Relaxed structures from a DFT study of gaseous Si(NC4H8); name: (pyrrolidino)silicon

They can include metastable forms and fragments. An ion may have rearranged or come apart. Learned potentials proposed many of the starting structures.

The neutral form of Si(NC4H8) (4 C, 8 H, 1 N and 1 Si atoms, doublet), relaxed in ωB97X-D3(BJ):
14
pbc="F F F"
Si -0.879 2.74 -0.506
C -0.428 -1.111 -0.369
C 0.1 -0.698 1.029
C 0.621 0.738 0.839
N -0.105 1.237 -0.334
C -0.141 0.105 -1.266
H -1.511 -1.305 -0.33
H 0.054 -2.022 -0.753
H -0.714 -0.715 1.77
H 0.891 -1.368 1.397
H 0.454 1.394 1.705
H 1.704 0.73 0.62
H 0.846 0.002 -1.752
H -0.893 0.272 -2.049

The cation of Si(NC4H8) (4 C, 8 H, 1 N and 1 Si atoms, charge +1, singlet), relaxed in ωB97X-D3(BJ):
14
pbc="F F F"
Si 0.955 2.744 0.385
C -1.03 -0.65 0.134
C 0.309 -1.104 -0.441
C 0.992 0.209 -0.828
N 0.467 1.198 0.184
C -0.639 0.556 0.985
H -1.72 -0.344 -0.668
H -1.53 -1.42 0.739
H 0.208 -1.77 -1.31
H 0.901 -1.632 0.323
H 0.682 0.541 -1.829
H 2.089 0.165 -0.787
H -1.459 1.268 1.159
H -0.225 0.239 1.954

The anion of Si(NC4H8) (4 C, 8 H, 1 N and 1 Si atoms, charge -1, triplet), relaxed in ωB97X-D3(BJ):
14
pbc="F F F"
Si -0.971 0.109 -2.901
C -0.478 0.001 1.179
C 0.866 -0.608 0.707
C 0.94 -0.228 -0.788
N -0.438 -0.048 -1.184
C -1.046 0.673 -0.089
H -1.16 -0.791 1.53
H -0.352 0.717 2.01
H 1.73 -0.224 1.278
H 0.856 -1.704 0.823
H 1.53 0.714 -0.905
H 1.43 -0.995 -1.409
H -2.145 0.629 -0.153
H -0.762 1.754 -0.099
